Relaxed surfaces of CrVO4 (Cmcm)

Miller indices refer to the conventional cell with roughly a = 5.6 Å, b = 8.2 Å, c = 6.0 Å. A slab's termination, or an adsorbate's site, needn't be the most stable one. Unless it was free, the lattice is the bulk crystal's, which may come from another functional.

A (112) slab with H added as an adsorbate (Cr6HO24V6, net moment 1 μB), relaxed in r2SCAN with the first 19 atoms held:
37
Lattice="4.9725 0 0 -1.2632 10.9991 0 0 0 21.0566" pbc="T T F"
O 0.058 1.547 5.35
O 3.081 3.877 5.951
V 4.498 2.982 6.232
O 3.422 6.637 6.17
O -0.61 9.352 6.341
O 0.645 4.153 6.665
Cr 4.893 0.172 6.751
Cr 2.11 5.398 6.788
V -0.655 7.781 7.062
O 2.099 10.26 7.425
O 0.975 7.02 7.457
O 4.168 1.884 7.584
O 0.894 0.094 8.434
O 3.452 7.918 8.483
O 2.487 5.289 8.686
O 1.588 2.69 8.839
V 1.264 10.459 8.855
Cr 0 1.629 9.278
Cr 1.855 7.129 9.278
V 2.447 3.798 9.694
O 1.207 8.949 9.745
O 3.419 0.548 9.757
O 4.084 3.197 10.121
O 0.252 6.353 10.13
O 0.819 1.367 10.996
O 1.617 4.029 11.141
O 2.748 7.229 11.122
V -0.638 6.586 11.502
Cr 0.128 3.011 11.789
Cr 1.614 8.98 11.951
O 3.134 10.13 12.063
V 0.52 0.328 12.425
O 4.299 4.864 12.39
O 0.18 7.706 12.406
O 0.675 10.517 12.802
H 3.657 4.798 13.106
O -0.034 1.851 13.239

A (112) slab with H added as an adsorbate (Cr6HO24V6, net moment 1 μB), relaxed in r2SCAN with the first 19 atoms held:
37
Lattice="4.9725 0 0 -1.2632 10.9991 0 0 0 21.0566" pbc="T T F"
O 0.058 1.547 5.35
O 3.081 3.877 5.951
V 4.498 2.982 6.232
O 3.422 6.637 6.17
O -0.61 9.352 6.341
O 0.645 4.153 6.665
Cr 4.893 0.172 6.751
Cr 2.11 5.398 6.788
V -0.655 7.781 7.062
O 2.099 10.26 7.425
O 0.975 7.02 7.457
O 4.168 1.884 7.584
O 0.894 0.094 8.434
O 3.452 7.918 8.483
O 2.487 5.289 8.686
O 1.588 2.69 8.839
V 1.264 10.459 8.855
Cr 0 1.629 9.278
Cr 1.855 7.129 9.278
O 3.376 0.568 9.729
V 2.435 3.81 9.689
O 1.229 8.954 9.844
O 4.089 3.233 10.048
O 0.266 6.334 10.068
O 0.658 1.46 11.051
O 1.626 4.014 11.145
O 2.74 7.206 11.085
V -0.598 6.499 11.486
Cr 0.045 3.194 11.74
Cr 1.668 8.815 11.73
O 3.166 9.915 11.962
O 4.304 4.937 12.235
V 0.542 0.147 12.34
O 0.291 7.618 12.392
O 0.767 10.38 12.487
O 0.017 1.907 13.29
H 4.729 2.04 14.205

A (112) slab with H added as an adsorbate (Cr6HO24V6, net moment 1 μB), relaxed in HSE06+D4 with the first 19 atoms held:
37
Lattice="4.9725 0 0 -1.2632 10.9991 0 0 0 21.0566" pbc="T T F"
O 0.058 1.547 5.35
O 3.081 3.877 5.951
V 4.498 2.982 6.232
O 3.422 6.637 6.17
O -0.61 9.352 6.341
O 0.645 4.153 6.665
Cr 4.893 0.172 6.751
Cr 2.11 5.398 6.788
V -0.655 7.781 7.062
O 2.099 10.26 7.425
O 0.975 7.02 7.457
O 4.168 1.884 7.584
O 0.894 0.094 8.434
O 3.452 7.918 8.483
O 2.487 5.289 8.686
O 1.588 2.69 8.839
V 1.264 10.459 8.855
Cr 0 1.629 9.278
Cr 1.855 7.129 9.278
O 3.357 0.556 9.713
V 2.431 3.807 9.665
O 1.238 8.969 9.835
O 4.065 3.23 10.032
O 0.252 6.345 10.06
O 0.643 1.48 11.046
O 1.633 4.02 11.099
O 2.745 7.223 11.073
V -0.599 6.512 11.46
Cr 0.042 3.205 11.716
Cr 1.67 8.833 11.716
O 3.154 9.957 11.946
O 4.309 4.965 12.2
V 0.544 0.159 12.326
O 0.285 7.623 12.351
O 0.756 10.385 12.471
O 0.032 1.921 13.272
H -0.222 2.058 14.184
